Relaxed structures from a DFT study of an adlayer of C2H4 on Si-terminated MnP-type RhSi(011) (axes b < a < c)

They can include metastable forms and reference structures, such as a clean host or a free molecule. Learned potentials proposed many of the starting structures, and made any amorphous part.

A slab (C6H12Rh48Si48), relaxed in rev-vdW-DF2 with the first 48 atoms held:
114
Lattice="13.2151 0 0 -5.5688 11.9845 0 0 0 22.5" pbc="T T F"
Si 12.645 1.027 6
Si 5.431 1.414 6
Si 7.949 4.023 6
Si 0.735 4.41 6
Si 3.253 7.019 6
Si 9.255 7.406 6
Si -1.443 10.016 6
Si 4.559 10.403 6
Rh 10.353 0.718 6.726
Rh 1.421 2.201 6.726
Rh 5.657 3.714 6.726
Rh 9.94 5.197 6.726
Rh 0.961 6.71 6.726
Rh 5.244 8.194 6.726
Rh -3.735 9.707 6.726
Rh 0.548 11.19 6.726
Rh 3.475 0.243 6.992
Rh 7.711 1.756 6.992
Rh -1.221 3.239 6.992
Rh 3.015 4.752 6.992
Rh 7.298 6.235 6.992
Rh -1.681 7.748 6.992
Rh 2.602 9.231 6.992
Rh 6.838 10.744 6.992
Si 3.701 2.543 7.718
Si 9.702 2.93 7.718
Si -0.995 5.539 7.718
Si 5.006 5.926 7.718
Si 7.524 8.535 7.718
Si 0.31 8.922 7.718
Si 2.828 11.531 7.718
Si -4.386 11.918 7.718
Si 0.161 2.173 8.795
Si 6.162 2.559 8.795
Si 8.68 5.169 8.795
Si 1.466 5.556 8.795
Si 3.984 8.165 8.795
Si -3.23 8.552 8.795
Si -0.712 11.161 8.795
Si 5.289 11.548 8.795
Rh 6.848 0.35 9.521
Rh 11.084 1.863 9.521
Rh 2.152 3.346 9.521
Rh 6.388 4.859 9.521
Rh -2.544 6.343 9.521
Rh 1.692 7.856 9.521
Rh 5.975 9.339 9.521
Rh -3.004 10.852 9.521
Rh 4.232 1.396 9.714
Rh 8.441 2.92 9.735
Rh 3.741 5.919 9.727
Rh -0.96 8.918 9.715
Rh 3.353 10.383 9.725
Rh -0.451 4.416 9.775
Rh 8.063 7.417 9.777
Rh 7.584 11.942 9.761
Si 9.108 0.702 10.474
Si 1.957 1.086 10.475
Si 4.423 3.704 10.473
Si 10.449 4.074 10.478
Si -0.258 6.726 10.476
Si 5.754 7.07 10.484
Si 8.255 9.727 10.486
Si 1.057 10.064 10.46
Si 11.644 0.721 11.646
Si 5.586 0.427 11.658
Si 0.948 3.355 11.676
Si 6.992 3.766 11.676
Si 9.419 6.386 11.658
Si 2.254 6.785 11.682
Si 4.721 9.416 11.665
Si -2.461 9.773 11.68
Rh 3.277 0.146 12.188
Rh 7.679 1.544 12.248
Rh -1.413 3.104 12.228
Rh 2.994 4.537 12.213
Rh -1.677 7.52 12.19
Rh 2.413 9.133 12.215
Rh 6.827 10.498 12.218
Rh 7.103 6.121 12.265
Rh -0.211 10.113 12.433
Rh 0.6 1.092 12.485
Rh 4.989 2.594 12.458
Rh 9.221 4.125 12.502
Rh 0.337 5.502 12.502
Rh 4.506 7.131 12.479
Rh 8.849 8.512 12.512
Rh 4.102 11.587 12.487
Si 9.895 1.905 13.036
Si 5.195 4.9 13.038
Si -1.98 5.305 13.032
Si 1.787 11.271 13.048
Si 6.504 8.315 13.074
Si 2.737 2.261 13.244
Si 0.498 7.948 13.228
Si -4.18 10.938 13.255
C 0.598 1.794 14.571
H -0.125 2.617 14.614
H 2.117 5.597 14.604
C 1.046 5.822 14.558
H -2.577 8.61 14.587
C -3.651 8.826 14.57
C 1.989 2.21 14.993
H 0.462 5.023 15.035
C 0.723 7.234 14.982
H 8.993 8.01 15.031
C -3.978 10.228 15.015
H 0.191 0.902 15.066
H 2.042 3.157 15.549
H -0.246 7.307 15.502
H 8.26 10.294 15.52
H 2.517 1.425 15.558
H 1.506 7.731 15.573
H -3.2 10.712 15.624

A slab (C8H16Rh48Si48), relaxed in rev-vdW-DF2 with the first 48 atoms held:
120
Lattice="13.2151 0 0 -5.5688 11.9845 0 0 0 22.5" pbc="T T F"
Si 12.645 1.027 6
Si 5.431 1.414 6
Si 7.949 4.023 6
Si 0.735 4.41 6
Si 3.253 7.019 6
Si 9.255 7.406 6
Si -1.443 10.016 6
Si 4.559 10.403 6
Rh 10.353 0.718 6.726
Rh 1.421 2.201 6.726
Rh 5.657 3.714 6.726
Rh 9.94 5.197 6.726
Rh 0.961 6.71 6.726
Rh 5.244 8.194 6.726
Rh -3.735 9.707 6.726
Rh 0.548 11.19 6.726
Rh 3.475 0.243 6.992
Rh 7.711 1.756 6.992
Rh -1.221 3.239 6.992
Rh 3.015 4.752 6.992
Rh 7.298 6.235 6.992
Rh -1.681 7.748 6.992
Rh 2.602 9.231 6.992
Rh 6.838 10.744 6.992
Si 3.701 2.543 7.718
Si 9.702 2.93 7.718
Si -0.995 5.539 7.718
Si 5.006 5.926 7.718
Si 7.524 8.535 7.718
Si 0.31 8.922 7.718
Si 2.828 11.531 7.718
Si -4.386 11.918 7.718
Si 0.161 2.173 8.795
Si 6.162 2.559 8.795
Si 8.68 5.169 8.795
Si 1.466 5.556 8.795
Si 3.984 8.165 8.795
Si -3.23 8.552 8.795
Si -0.712 11.161 8.795
Si 5.289 11.548 8.795
Rh 6.848 0.35 9.521
Rh 11.084 1.863 9.521
Rh 2.152 3.346 9.521
Rh 6.388 4.859 9.521
Rh -2.544 6.343 9.521
Rh 1.692 7.856 9.521
Rh 5.975 9.339 9.521
Rh -3.004 10.852 9.521
Rh 4.232 1.397 9.714
Rh 3.741 5.919 9.729
Rh -0.96 8.919 9.713
Rh 3.353 10.386 9.728
Rh 8.459 2.947 9.782
Rh -0.445 4.415 9.76
Rh 8.067 7.411 9.773
Rh 7.582 11.941 9.76
Si 9.108 0.705 10.484
Si 1.957 1.084 10.47
Si 4.415 3.702 10.47
Si 10.476 4.089 10.478
Si -0.267 6.726 10.478
Si 5.753 7.071 10.48
Si 8.255 9.722 10.48
Si 1.058 10.062 10.462
Si 11.634 0.716 11.647
Si 5.58 0.418 11.662
Si 0.929 3.341 11.669
Si 6.948 3.731 11.666
Si 9.462 6.351 11.672
Si 2.248 6.778 11.688
Si 4.716 9.412 11.667
Si -2.459 9.763 11.678
Rh 3.269 0.136 12.184
Rh -1.442 3.104 12.189
Rh 2.976 4.529 12.204
Rh 7.094 6.102 12.236
Rh -1.682 7.518 12.183
Rh 2.411 9.124 12.215
Rh 6.829 10.489 12.211
Rh 7.669 1.518 12.261
Rh -0.215 10.101 12.433
Rh 0.591 1.081 12.478
Rh 4.965 2.582 12.461
Rh 9.127 4.105 12.512
Rh 0.317 5.483 12.474
Rh 4.503 7.122 12.479
Rh 8.852 8.489 12.498
Rh 4.103 11.579 12.49
Si 5.168 4.893 13.033
Si 6.51 8.301 13.048
Si 9.905 1.904 13.061
Si 1.781 11.257 13.052
Si 2.712 2.252 13.242
Si -1.947 5.288 13.224
Si 0.481 7.923 13.227
Si -4.182 10.924 13.247
C 0.577 1.778 14.564
H -0.155 2.593 14.595
C 9.125 4.877 14.57
H 1.998 5.491 14.622
H 8.457 5.744 14.605
C 0.944 5.784 14.559
H -2.582 8.566 14.595
C -3.653 8.796 14.56
C 1.961 2.211 14.991
C 10.539 5.201 14.988
C 0.714 7.22 14.981
H 8.977 7.996 15.033
C -3.969 10.205 15.001
H 0.178 0.883 15.06
H 8.657 4.01 15.052
H 0.309 5.036 15.055
H 2.002 3.167 15.535
H 11.024 4.361 15.512
H -0.226 7.352 15.541
H 1.544 7.674 15.541
H 8.275 10.275 15.516
H 2.495 1.44 15.568
H -2.571 6.122 15.583
H -3.183 10.685 15.604

A slab (C8H16Rh48Si48), relaxed in rev-vdW-DF2 with the first 48 atoms held:
120
Lattice="13.2151 0 0 -5.5688 11.9845 0 0 0 22.5" pbc="T T F"
Si 12.645 1.027 6
Si 5.431 1.414 6
Si 7.949 4.023 6
Si 0.735 4.41 6
Si 3.253 7.019 6
Si 9.255 7.406 6
Si -1.443 10.016 6
Si 4.559 10.403 6
Rh 10.353 0.718 6.726
Rh 1.421 2.201 6.726
Rh 5.657 3.714 6.726
Rh 9.94 5.197 6.726
Rh 0.961 6.71 6.726
Rh 5.244 8.194 6.726
Rh -3.735 9.707 6.726
Rh 0.548 11.19 6.726
Rh 3.475 0.243 6.992
Rh 7.711 1.756 6.992
Rh -1.221 3.239 6.992
Rh 3.015 4.752 6.992
Rh 7.298 6.235 6.992
Rh -1.681 7.748 6.992
Rh 2.602 9.231 6.992
Rh 6.838 10.744 6.992
Si 3.701 2.543 7.718
Si 9.702 2.93 7.718
Si -0.995 5.539 7.718
Si 5.006 5.926 7.718
Si 7.524 8.535 7.718
Si 0.31 8.922 7.718
Si 2.828 11.531 7.718
Si -4.386 11.918 7.718
Si 0.161 2.173 8.795
Si 6.162 2.559 8.795
Si 8.68 5.169 8.795
Si 1.466 5.556 8.795
Si 3.984 8.165 8.795
Si -3.23 8.552 8.795
Si -0.712 11.161 8.795
Si 5.289 11.548 8.795
Rh 6.848 0.35 9.521
Rh 11.084 1.863 9.521
Rh 2.152 3.346 9.521
Rh 6.388 4.859 9.521
Rh -2.544 6.343 9.521
Rh 1.692 7.856 9.521
Rh 5.975 9.339 9.521
Rh -3.004 10.852 9.521
Rh 4.227 1.388 9.733
Rh 8.442 2.925 9.725
Rh 3.748 5.929 9.736
Rh 8.035 7.357 9.703
Rh 3.363 10.382 9.718
Rh 7.592 11.959 9.726
Rh -0.449 4.415 9.78
Rh -0.939 8.954 9.76
Si 8.251 9.714 10.363
Si 9.106 0.707 10.457
Si 1.956 1.072 10.524
Si 4.422 3.707 10.473
Si 10.457 4.061 10.489
Si -0.254 6.732 10.478
Si 5.746 7.081 10.528
Si 1.081 10.083 10.477
Si 11.645 0.762 11.632
Si 9.41 6.349 11.64
Si 5.599 0.396 11.693
Si 0.943 3.337 11.695
Si 6.995 3.784 11.681
Si 2.283 6.798 11.703
Si 4.743 9.38 11.736
Si -2.516 9.771 11.725
Rh 6.782 10.525 12.022
Rh 3.253 0.121 12.246
Rh 7.673 1.55 12.202
Rh 3.003 4.543 12.219
Rh -1.703 7.509 12.177
Rh 2.401 9.151 12.197
Rh -1.411 3.106 12.261
Rh 7.093 6.146 12.263
Rh 8.783 8.517 12.252
Rh 4.097 11.577 12.441
Rh 4.998 2.595 12.454
Rh 9.224 4.119 12.507
Rh 0.343 5.508 12.496
Rh 4.536 7.172 12.549
Rh -0.301 10.09 12.477
Rh 0.589 1.048 12.554
Si -1.985 5.32 13.047
Si 9.87 1.881 13.051
Si 5.209 4.913 13.06
Si 2.743 2.267 13.243
Si 0.505 7.948 13.226
Si 1.831 11.273 13.236
Si 6.624 8.428 13.327
Si -4.424 10.745 13.332
C 0.627 1.805 14.595
H -0.087 2.636 14.63
H 2.103 5.623 14.611
C 1.028 5.831 14.561
C -0.312 10.794 14.556
H -1.044 11.609 14.608
C 2.023 2.218 15.005
H 0.456 5.023 15.035
C 0.683 7.238 14.989
H -0.71 9.892 15.043
C 1.075 11.22 14.982
H 0.215 0.924 15.107
C 7.103 9.116 15.086
C 8.426 9.956 15.08
H -3.932 9.305 15.32
H 6.255 9.747 15.402
H 6.687 0.192 15.523
H -0.303 7.295 15.478
H 2.554 1.429 15.563
H 2.082 3.166 15.562
H 1.444 7.73 15.612
H 1.601 10.443 15.559
H 7.183 8.29 15.813
H -4.828 10.729 15.867

A slab (C8H16Rh48Si48), relaxed in rev-vdW-DF2 with the first 48 atoms held:
120
Lattice="13.2151 0 0 -5.5688 11.9845 0 0 0 22.5" pbc="T T F"
Si 12.645 1.027 6
Si 5.431 1.414 6
Si 7.949 4.023 6
Si 0.735 4.41 6
Si 3.253 7.019 6
Si 9.255 7.406 6
Si -1.443 10.016 6
Si 4.559 10.403 6
Rh 10.353 0.718 6.726
Rh 1.421 2.201 6.726
Rh 5.657 3.714 6.726
Rh 9.94 5.197 6.726
Rh 0.961 6.71 6.726
Rh 5.244 8.194 6.726
Rh -3.735 9.707 6.726
Rh 0.548 11.19 6.726
Rh 3.475 0.243 6.992
Rh 7.711 1.756 6.992
Rh -1.221 3.239 6.992
Rh 3.015 4.752 6.992
Rh 7.298 6.235 6.992
Rh -1.681 7.748 6.992
Rh 2.602 9.231 6.992
Rh 6.838 10.744 6.992
Si 3.701 2.543 7.718
Si 9.702 2.93 7.718
Si -0.995 5.539 7.718
Si 5.006 5.926 7.718
Si 7.524 8.535 7.718
Si 0.31 8.922 7.718
Si 2.828 11.531 7.718
Si -4.386 11.918 7.718
Si 0.161 2.173 8.795
Si 6.162 2.559 8.795
Si 8.68 5.169 8.795
Si 1.466 5.556 8.795
Si 3.984 8.165 8.795
Si -3.23 8.552 8.795
Si -0.712 11.161 8.795
Si 5.289 11.548 8.795
Rh 6.848 0.35 9.521
Rh 11.084 1.863 9.521
Rh 2.152 3.346 9.521
Rh 6.388 4.859 9.521
Rh -2.544 6.343 9.521
Rh 1.692 7.856 9.521
Rh 5.975 9.339 9.521
Rh -3.004 10.852 9.521
Rh -0.462 4.386 9.716
Rh 3.745 5.925 9.719
Rh -0.958 8.914 9.724
Rh 3.35 10.383 9.734
Rh 4.248 1.427 9.759
Rh 8.452 2.948 9.776
Rh 8.069 7.415 9.774
Rh 7.587 11.942 9.762
Si 9.116 0.705 10.475
Si 1.958 1.094 10.484
Si 4.418 3.731 10.48
Si 10.471 4.087 10.472
Si -0.275 6.698 10.459
Si 5.758 7.072 10.478
Si 8.254 9.723 10.489
Si 1.056 10.054 10.465
Si 5.565 0.375 11.643
Si 11.644 0.725 11.647
Si 0.942 3.376 11.687
Si 6.899 3.758 11.678
Si 9.452 6.355 11.668
Si 2.291 6.736 11.66
Si 4.726 9.413 11.675
Si -2.456 9.767 11.687
Rh 3.252 0.123 12.2
Rh 7.665 1.513 12.229
Rh -1.429 3.131 12.186
Rh 3.006 4.524 12.19
Rh 7.094 6.106 12.217
Rh -1.702 7.521 12.203
Rh 2.416 9.109 12.237
Rh 6.829 10.493 12.217
Rh 0.299 5.562 12.433
Rh 0.592 1.099 12.489
Rh 4.987 2.496 12.491
Rh 9.105 4.101 12.499
Rh 4.503 7.115 12.459
Rh 8.848 8.494 12.51
Rh -0.195 10.094 12.47
Rh 4.108 11.583 12.494
Si 9.906 1.918 13.029
Si 0.506 7.867 13.027
Si 1.801 11.265 13.03
Si 6.507 8.283 13.063
Si 5.15 4.926 13.245
Si -1.956 5.275 13.218
Si 2.71 2.287 13.255
Si -4.19 10.932 13.26
C 0.591 1.789 14.577
H 6.668 2.477 14.618
H -0.127 2.615 14.613
C 5.62 2.794 14.573
C 9.099 4.867 14.558
H 8.42 5.726 14.605
H -2.603 8.582 14.621
C -3.674 8.808 14.573
C 1.98 2.2 15.014
H 8.648 3.994 15.047
C 5.42 4.231 14.997
C 10.511 5.206 14.972
H 8.952 8.005 15.036
C -3.999 10.214 15.017
H 0.178 0.895 15.064
H 4.975 2.054 15.067
H 11.004 4.378 15.507
H 6.264 4.675 15.546
H 8.238 10.281 15.52
H 2.499 1.409 15.578
H 2.02 3.146 15.574
H 4.491 4.385 15.568
H -2.599 6.135 15.553
H -3.222 10.693 15.631

A slab (C8H16Rh48Si48), relaxed in rev-vdW-DF2 with the first 48 atoms held:
120
Lattice="13.2151 0 0 -5.5688 11.9845 0 0 0 22.5" pbc="T T F"
Si 12.645 1.027 6
Si 5.431 1.414 6
Si 7.949 4.023 6
Si 0.735 4.41 6
Si 3.253 7.019 6
Si 9.255 7.406 6
Si -1.443 10.016 6
Si 4.559 10.403 6
Rh 10.353 0.718 6.726
Rh 1.421 2.201 6.726
Rh 5.657 3.714 6.726
Rh 9.94 5.197 6.726
Rh 0.961 6.71 6.726
Rh 5.244 8.194 6.726
Rh -3.735 9.707 6.726
Rh 0.548 11.19 6.726
Rh 3.475 0.243 6.992
Rh 7.711 1.756 6.992
Rh -1.221 3.239 6.992
Rh 3.015 4.752 6.992
Rh 7.298 6.235 6.992
Rh -1.681 7.748 6.992
Rh 2.602 9.231 6.992
Rh 6.838 10.744 6.992
Si 3.701 2.543 7.718
Si 9.702 2.93 7.718
Si -0.995 5.539 7.718
Si 5.006 5.926 7.718
Si 7.524 8.535 7.718
Si 0.31 8.922 7.718
Si 2.828 11.531 7.718
Si -4.386 11.918 7.718
Si 0.161 2.173 8.795
Si 6.162 2.559 8.795
Si 8.68 5.169 8.795
Si 1.466 5.556 8.795
Si 3.984 8.165 8.795
Si -3.23 8.552 8.795
Si -0.712 11.161 8.795
Si 5.289 11.548 8.795
Rh 6.848 0.35 9.521
Rh 11.084 1.863 9.521
Rh 2.152 3.346 9.521
Rh 6.388 4.859 9.521
Rh -2.544 6.343 9.521
Rh 1.692 7.856 9.521
Rh 5.975 9.339 9.521
Rh -3.004 10.852 9.521
Rh 8.435 2.926 9.722
Rh -0.465 4.387 9.733
Rh 3.754 5.934 9.73
Rh 8.037 7.36 9.705
Rh 3.364 10.382 9.723
Rh 7.596 11.962 9.728
Rh 4.244 1.417 9.776
Rh -0.938 8.948 9.775
Si 8.25 9.718 10.368
Si 9.107 0.71 10.457
Si 1.957 1.082 10.536
Si 4.428 3.733 10.489
Si 10.454 4.059 10.472
Si -0.263 6.703 10.465
Si 5.755 7.075 10.535
Si 1.081 10.08 10.473
Si 11.653 0.769 11.633
Si 9.399 6.356 11.636
Si 5.59 0.361 11.674
Si 0.96 3.376 11.712
Si 6.94 3.809 11.7
Si 2.338 6.756 11.677
Si 4.758 9.387 11.738
Si -2.512 9.774 11.731
Rh 6.792 10.535 12.029
Rh 7.671 1.544 12.197
Rh -1.398 3.124 12.244
Rh 3.033 4.541 12.21
Rh -1.718 7.517 12.216
Rh 2.406 9.143 12.206
Rh 3.23 0.108 12.262
Rh 7.096 6.153 12.265
Rh 8.782 8.521 12.256
Rh 4.106 11.583 12.442
Rh 5.014 2.502 12.494
Rh 9.208 4.114 12.485
Rh 0.32 5.591 12.463
Rh 4.543 7.173 12.54
Rh -0.29 10.093 12.499
Rh 0.59 1.072 12.56
Si 9.877 1.896 13.029
Si -1.993 5.299 13.013
Si 0.541 7.902 13.014
Si 1.847 11.283 13.228
Si 2.741 2.298 13.266
Si 5.193 4.945 13.281
Si 6.631 8.414 13.335
Si -4.409 10.759 13.335
C 0.632 1.826 14.603
H 6.708 2.482 14.629
H -0.049 2.683 14.641
C 5.654 2.775 14.579
C -0.318 10.87 14.552
H -1.006 11.724 14.589
C 2.037 2.183 15.035
C 5.424 4.202 15.021
H -0.771 9.993 15.032
C 1.088 11.22 14.976
H 0.181 0.951 15.093
H 5.021 2.019 15.064
C 7.106 9.132 15.087
C 8.427 9.973 15.082
H -3.93 9.325 15.33
H 6.255 9.766 15.389
H 1.585 10.396 15.511
H 6.751 0.166 15.557
H 2.54 1.351 15.555
H 2.112 3.102 15.634
H 4.481 4.33 15.577
H 6.252 4.648 15.591
H 7.18 8.316 15.826
H -4.833 10.75 15.865

A slab (C12H24Rh48Si48), relaxed in rev-vdW-DF2 with the first 48 atoms held:
132
Lattice="13.2151 0 0 -5.5688 11.9845 0 0 0 22.5" pbc="T T F"
Si 12.645 1.027 6
Si 5.431 1.414 6
Si 7.949 4.023 6
Si 0.735 4.41 6
Si 3.253 7.019 6
Si 9.255 7.406 6
Si -1.443 10.016 6
Si 4.559 10.403 6
Rh 10.353 0.718 6.726
Rh 1.421 2.201 6.726
Rh 5.657 3.714 6.726
Rh 9.94 5.197 6.726
Rh 0.961 6.71 6.726
Rh 5.244 8.194 6.726
Rh -3.735 9.707 6.726
Rh 0.548 11.19 6.726
Rh 3.475 0.243 6.992
Rh 7.711 1.756 6.992
Rh -1.221 3.239 6.992
Rh 3.015 4.752 6.992
Rh 7.298 6.235 6.992
Rh -1.681 7.748 6.992
Rh 2.602 9.231 6.992
Rh 6.838 10.744 6.992
Si 3.701 2.543 7.718
Si 9.702 2.93 7.718
Si -0.995 5.539 7.718
Si 5.006 5.926 7.718
Si 7.524 8.535 7.718
Si 0.31 8.922 7.718
Si 2.828 11.531 7.718
Si -4.386 11.918 7.718
Si 0.161 2.173 8.795
Si 6.162 2.559 8.795
Si 8.68 5.169 8.795
Si 1.466 5.556 8.795
Si 3.984 8.165 8.795
Si -3.23 8.552 8.795
Si -0.712 11.161 8.795
Si 5.289 11.548 8.795
Rh 6.848 0.35 9.521
Rh 11.084 1.863 9.521
Rh 2.152 3.346 9.521
Rh 6.388 4.859 9.521
Rh -2.544 6.343 9.521
Rh 1.692 7.856 9.521
Rh 5.975 9.339 9.521
Rh -3.004 10.852 9.521
Rh -0.959 8.92 9.716
Rh 3.355 10.382 9.728
Rh 4.25 1.43 9.764
Rh 8.452 2.948 9.775
Rh -0.445 4.412 9.759
Rh 3.76 5.955 9.765
Rh 8.074 7.416 9.762
Rh 7.588 11.945 9.762
Si 9.112 0.703 10.474
Si 1.961 1.083 10.481
Si 4.417 3.735 10.487
Si 10.473 4.084 10.473
Si -0.277 6.722 10.469
Si 5.781 7.086 10.488
Si 8.247 9.724 10.483
Si 1.061 10.054 10.46
Si 11.635 0.702 11.646
Si 5.564 0.368 11.653
Si 0.918 3.327 11.672
Si 6.896 3.748 11.68
Si 9.442 6.336 11.664
Si 2.206 6.731 11.668
Si 4.756 9.376 11.694
Si -2.466 9.744 11.687
Rh 3.249 0.102 12.193
Rh 7.659 1.499 12.225
Rh 11.76 3.095 12.187
Rh 2.979 4.488 12.187
Rh 7.073 6.105 12.186
Rh -1.699 7.5 12.174
Rh 2.405 9.092 12.197
Rh 6.824 10.482 12.196
Rh -0.215 10.071 12.437
Rh 0.589 1.07 12.487
Rh 4.984 2.492 12.492
Rh 9.098 4.09 12.494
Rh 0.297 5.463 12.467
Rh 4.401 7.085 12.482
Rh 8.83 8.466 12.479
Rh 4.1 11.557 12.479
Si 9.894 1.89 13.038
Si 1.789 11.228 13.031
Si 2.708 2.25 13.248
Si 5.157 4.927 13.23
Si -1.975 5.274 13.221
Si 0.461 7.892 13.22
Si 6.541 8.267 13.241
Si -4.21 10.89 13.256
C 0.939 5.747 14.549
C 0.59 1.766 14.57
H 6.654 2.506 14.626
H -0.131 2.591 14.602
C 5.6 2.805 14.575
C 9.079 4.863 14.551
H 1.991 5.442 14.597
H 8.412 5.732 14.586
C 4.419 7.769 14.568
H -2.698 8.467 14.618
H 3.731 8.62 14.634
C -3.755 8.753 14.566
C 1.979 2.178 15.007
H 8.611 3.999 15.041
C 5.376 4.242 14.996
C 10.493 5.184 14.978
C 0.728 7.188 14.969
C 5.827 8.128 15.002
C -3.999 10.18 15.011
H 0.177 0.874 15.063
H 4.968 2.058 15.075
H 0.305 5.008 15.059
H 3.983 6.886 15.058
H 8.832 7.992 15.05
H 10.971 4.341 15.504
H 4.429 4.379 15.544
H -0.205 7.331 15.539
H 6.327 7.297 15.526
H 1.565 7.635 15.527
H 2.502 1.384 15.565
H 2.02 3.117 15.579
H 6.2 4.683 15.578
H -2.62 6.102 15.579
H 5.899 9.043 15.608
H 8.265 10.295 15.554
H -3.18 10.623 15.597

A slab (C12H24Rh48Si48), relaxed in rev-vdW-DF2 with the first 48 atoms held:
132
Lattice="13.2151 0 0 -5.5688 11.9845 0 0 0 22.5" pbc="T T F"
Si 12.645 1.027 6
Si 5.431 1.414 6
Si 7.949 4.023 6
Si 0.735 4.41 6
Si 3.253 7.019 6
Si 9.255 7.406 6
Si -1.443 10.016 6
Si 4.559 10.403 6
Rh 10.353 0.718 6.726
Rh 1.421 2.201 6.726
Rh 5.657 3.714 6.726
Rh 9.94 5.197 6.726
Rh 0.961 6.71 6.726
Rh 5.244 8.194 6.726
Rh -3.735 9.707 6.726
Rh 0.548 11.19 6.726
Rh 3.475 0.243 6.992
Rh 7.711 1.756 6.992
Rh -1.221 3.239 6.992
Rh 3.015 4.752 6.992
Rh 7.298 6.235 6.992
Rh -1.681 7.748 6.992
Rh 2.602 9.231 6.992
Rh 6.838 10.744 6.992
Si 3.701 2.543 7.718
Si 9.702 2.93 7.718
Si -0.995 5.539 7.718
Si 5.006 5.926 7.718
Si 7.524 8.535 7.718
Si 0.31 8.922 7.718
Si 2.828 11.531 7.718
Si -4.386 11.918 7.718
Si 0.161 2.173 8.795
Si 6.162 2.559 8.795
Si 8.68 5.169 8.795
Si 1.466 5.556 8.795
Si 3.984 8.165 8.795
Si -3.23 8.552 8.795
Si -0.712 11.161 8.795
Si 5.289 11.548 8.795
Rh 6.848 0.35 9.521
Rh 11.084 1.863 9.521
Rh 2.152 3.346 9.521
Rh 6.388 4.859 9.521
Rh -2.544 6.343 9.521
Rh 1.692 7.856 9.521
Rh 5.975 9.339 9.521
Rh -3.004 10.852 9.521
Rh 4.232 1.398 9.718
Rh -0.957 8.921 9.718
Rh 8.456 2.954 9.764
Rh -0.445 4.416 9.76
Rh 3.76 5.948 9.777
Rh 8.074 7.412 9.761
Rh 3.373 10.409 9.772
Rh 7.578 11.942 9.757
Si 9.113 0.731 10.479
Si 1.954 1.081 10.47
Si 4.417 3.705 10.472
Si 10.478 4.083 10.477
Si -0.28 6.724 10.48
Si 5.78 7.079 10.482
Si 8.252 9.723 10.478
Si 1.061 10.065 10.469
Si 5.576 0.404 11.665
Si 11.593 0.731 11.662
Si 0.91 3.334 11.668
Si 6.936 3.708 11.657
Si 9.445 6.333 11.675
Si 2.209 6.739 11.677
Si 4.746 9.334 11.673
Si -2.463 9.757 11.686
Rh 3.26 0.129 12.181
Rh 7.686 1.487 12.21
Rh 11.767 3.091 12.178
Rh 2.965 4.496 12.205
Rh 7.068 6.091 12.193
Rh -1.7 7.508 12.182
Rh 2.386 9.092 12.21
Rh 6.817 10.475 12.179
Rh -0.221 10.097 12.437
Rh 0.571 1.071 12.471
Rh 4.964 2.563 12.454
Rh 9.11 4.072 12.482
Rh 0.294 5.47 12.477
Rh 4.408 7.085 12.506
Rh 8.834 8.467 12.472
Rh 4.132 11.47 12.496
Si 5.181 4.873 13.055
Si 1.784 11.263 13.056
Si 9.876 1.918 13.24
Si 2.699 2.236 13.239
Si -1.978 5.255 13.222
Si 0.453 7.911 13.22
Si 6.559 8.267 13.226
Si -4.208 10.903 13.229
C 0.551 1.774 14.551
H -0.174 2.596 14.594
C 9.12 4.768 14.566
H 1.973 5.471 14.617
H 8.401 5.594 14.605
C 0.92 5.773 14.557
C 4.412 7.846 14.563
H -2.691 8.486 14.609
H 3.739 8.71 14.611
C -3.751 8.761 14.555
H 5.905 11.522 14.588
C 4.839 11.776 14.555
C 10.12 1.207 14.995
C 1.94 2.192 14.984
C 10.515 5.184 14.986
H 3.952 6.974 15.048
C 0.703 7.214 14.975
C 5.825 8.172 14.988
C -4.001 10.193 14.987
H 4.24 10.989 15.035
H 0.147 0.883 15.053
H 8.712 3.882 15.072
H 0.284 5.034 15.065
H 8.848 8 15.055
H 9.157 1.295 15.524
H 1.988 3.141 15.537
H 11.04 4.394 15.548
H 6.309 7.33 15.509
H -0.234 7.355 15.538
H 1.536 7.663 15.538
H 8.261 10.304 15.53
H 2.462 1.408 15.555
H 10.918 1.678 15.588
H -2.655 6.126 15.553
H 5.925 9.09 15.588
H -3.186 10.642 15.574
